Relaxed surfaces of La3Sc2Ga3O12 (Ia-3d)

Miller indices refer to the conventional cell with roughly a = 12.8 Å. A slab's termination, or an adsorbate's site, needn't be the most stable one. Unless it was free, the lattice is the bulk crystal's, which may come from another functional.

A (310) slab (36 Ga, 36 La, 144 O and 24 Sc atoms), relaxed in r2SCAN with the first 104 atoms held:
240
Lattice="12.8605 0 0 -6.4302 20.3342 0 0 0 29.2394" pbc="T T F"
O 6.84 5.71 12.13
O -5.175 20.161 12.118
O -1.96 9.649 12.291
O 7.686 0.605 12.377
La 3.215 3.558 12.387
Ga 9.645 3.558 12.387
La 0 18.809 12.387
Ga 6.43 18.809 12.387
O 3.625 12.966 12.505
O 5.747 3.058 12.592
O 8.39 10.945 12.722
O 2.532 18.345 12.665
Sc 3.215 0 12.896
Sc 9.645 0 12.896
O 0.683 3.836 12.851
O 2.805 6.072 12.854
O 0.41 8.092 12.924
Sc 0 10.167 12.896
Sc 6.43 10.167 12.896
O -0.41 12.242 12.868
O -2.805 14.262 12.937
O -0.683 16.498 12.94
O 10.328 1.989 13.126
O 4.471 9.39 13.069
O 7.113 17.276 13.2
O 9.235 7.368 13.286
La 0 1.525 13.404
Ga 6.43 1.525 13.404
La -3.215 16.776 13.404
Ga 3.215 16.776 13.404
O 5.175 19.729 13.414
O 1.96 10.685 13.5
O 5.175 0.173 13.673
O 6.02 14.624 13.662
O 2.532 1.729 13.904
O 8.963 4.371 13.92
Ga -1.608 13.217 13.912
La 1.608 13.217 13.912
Ga 4.823 13.217 13.912
La 8.038 13.217 13.912
O -1.255 5.927 14.152
O 6.02 11.81 14.163
O 1.96 15.749 14.324
Ga 0 4.575 14.421
La 6.43 4.575 14.421
O 5.175 6.705 14.411
Ga 3.215 9.659 14.421
La 9.645 9.659 14.421
O -3.625 19.067 14.539
O 7.113 9.158 14.625
O 3.898 4.111 14.698
O 4.471 17.045 14.756
Sc 3.215 6.1 14.929
Sc 9.645 6.1 14.929
O -0.683 9.936 14.884
O -2.805 12.172 14.887
Sc 0 16.267 14.929
Sc 6.43 16.267 14.929
O 0.41 18.342 14.901
O 9.235 0.028 14.971
O 7.113 2.264 14.974
O -0.41 14.192 14.957
O -4.471 15.49 15.102
O -0.683 3.042 15.233
O 2.532 8.089 15.16
O 3.625 13.468 15.319
Ga 3.215 2.542 15.437
La 9.645 2.542 15.437
O 1.255 5.495 15.447
La 0 7.625 15.437
Ga 6.43 7.625 15.437
O -1.96 16.785 15.534
O 0.41 0.39 15.695
O 7.686 6.273 15.706
O 10.328 7.83 15.938
Ga -4.823 19.317 15.946
La -1.608 19.317 15.946
Ga 1.608 19.317 15.946
La 4.823 19.317 15.946
O 3.898 10.471 15.954
O 1.255 12.027 16.185
O 6.84 17.911 16.196
O 4.471 1.515 16.357
O 7.686 12.805 16.444
Ga 0 10.675 16.454
La 6.43 10.675 16.454
Ga -3.215 15.759 16.454
La 3.215 15.759 16.454
O 10.055 4.833 16.572
O 8.963 10.212 16.732
O 5.747 15.259 16.658
O 1.96 2.811 16.789
O 6.02 4.108 16.934
O 0.683 16.037 16.918
O 2.805 18.273 16.921
Sc 0 2.033 16.962
Sc 6.43 2.033 16.962
O 3.625 6.128 17.004
O 5.747 8.364 17.007
Sc -3.215 12.2 16.962
Sc 3.215 12.2 16.962
O 0.41 20.293 16.99
O 10.901 1.256 17.135
O -2.532 14.189 17.193
O 10.453 6.423 7.951
O 7.706 8.035 8.173
Ga 3.202 11.689 8.185
O 2.548 6.189 8.432
La -0.057 6.452 8.394
O 1.241 8.713 8.417
La -3.194 11.603 8.443
O 3.523 1.087 8.579
O -0.959 11.103 8.622
Ga 6.648 6.662 8.715
O 12.347 0.21 8.755
Sc 3.087 8.131 8.934
O 7.397 11.984 8.884
O 9.852 2.094 8.983
O -0.735 4.43 8.994
O 7.208 5.049 9.047
Sc 9.65 7.867 8.958
O 3.951 10.083 9.037
La 9.77 4.425 9.19
O 5.162 7.565 9.235
O -4.274 18.766 9.233
Ga -0.053 9.623 9.347
La 6.459 9.719 9.381
Ga 3.03 4.883 9.529
La 1.556 0.666 9.561
O -1.268 8.254 9.626
O 5.961 2.456 9.734
Ga 11.18 1.102 9.785
O 9.105 9.873 9.754
O 2.489 12.512 9.829
Ga 4.743 1.041 9.924
La 7.876 1.188 10.03
O 1.964 3.622 10.196
O 5.189 14.038 10.167
Ga 6.507 12.742 10.341
O -0.424 20.055 10.308
La -0.033 12.661 10.393
O -1.21 14.773 10.449
O 9.193 6.802 10.528
Ga -3.479 17.928 10.478
La 3.293 17.945 10.451
O -2.647 12.308 10.565
O 1.072 17.121 10.63
O 4.459 4.992 10.65
Sc -0.027 3.97 10.827
Sc 6.416 4.073 10.785
O 0.472 6.151 10.81
O 3.512 20.24 10.774
O -0.479 1.981 10.938
O 2.813 8.151 10.917
O 0.675 10.418 10.9
Sc 3.283 14.096 10.948
Sc -3.115 14.319 11.015
O -3.921 16.209 10.995
O 5.576 17.945 10.985
O 8.349 3.336 11.069
O 5.776 11.204 11.151
O 3.536 1.279 11.345
La 3.197 10.645 11.348
O 7.754 13.704 11.347
Ga -3.208 10.656 11.389
Ga 0.109 15.763 11.372
La 6.33 15.782 11.416
O 10.87 4.587 11.452
O 6.868 8.552 11.556
O 1.294 14.308 11.607
O 3.808 15.932 11.815
La -1.59 6.998 11.918
Ga 1.596 7.103 11.921
Ga 8.027 7.098 11.939
O -2.555 18.533 11.92
La 4.836 7.119 11.988
O 0.682 9.161 17.216
O -3.67 19.588 17.333
O -1.258 11.645 17.43
Ga 9.633 8.601 17.544
La 0.018 13.695 17.455
Ga 6.417 13.709 17.477
O 8.412 2.495 17.616
O -0.544 6.507 17.725
La 3.202 8.537 17.671
O 5.179 12.398 17.748
O 2.556 14.01 17.944
Ga 11.232 5.013 18.009
La 1.6 5.066 17.967
Ga 4.816 5.064 18.016
O -3.872 16.545 18.039
O -0.361 3.696 18.076
La 8.096 5.224 18.108
O -1.288 18.133 18.193
Ga 9.512 1.278 18.323
O 8.321 7.598 18.304
La 6.509 16.813 18.381
O 2.766 10.955 18.538
Ga 0.006 16.83 18.459
O 5.185 18.94 18.499
La 3.361 1.71 18.616
O -1.918 9.019 18.727
O 0.776 1.089 18.75
O 5.729 1.654 18.824
O 3.582 4.001 18.883
O 6.027 6.101 18.949
O 1.729 7.232 18.926
Sc 6.41 8.116 18.875
Sc -0.026 8.205 18.859
O 6.88 10.208 18.941
O 3.939 16.39 18.895
Sc 3.088 18.306 18.925
Sc -3.217 18.491 18.902
O -3.688 12.309 18.982
O 7.057 14.547 19.135
Ga -6.196 19.825 19.129
O 9.973 4.965 19.32
O -0.751 15.338 19.282
O 1.224 17.856 19.364
O 2.608 20.292 19.389
O 4.627 8.834 19.522
La -3.124 14.513 19.511
La -0.089 19.986 19.479
Ga 3.089 14.797 19.6
O 0.416 12.588 19.684
O -5.185 18.439 19.704
O -2.405 19.978 19.867
Ga 1.571 11.109 19.991
Ga 8.027 11.15 20.001
O 0.322 9.78 20.141
La -1.706 10.981 20.057
La 4.65 11.036 20.11
O 4.429 13.783 20.37
Sc 6.199 13.95 20.823
Sc 0.055 14.189 20.77
O 1.785 15.07 20.788
O 9.257 10.387 21.041
O 6.777 12.189 20.969
O -1.863 13.599 21.067
O 2.774 11.278 21.321
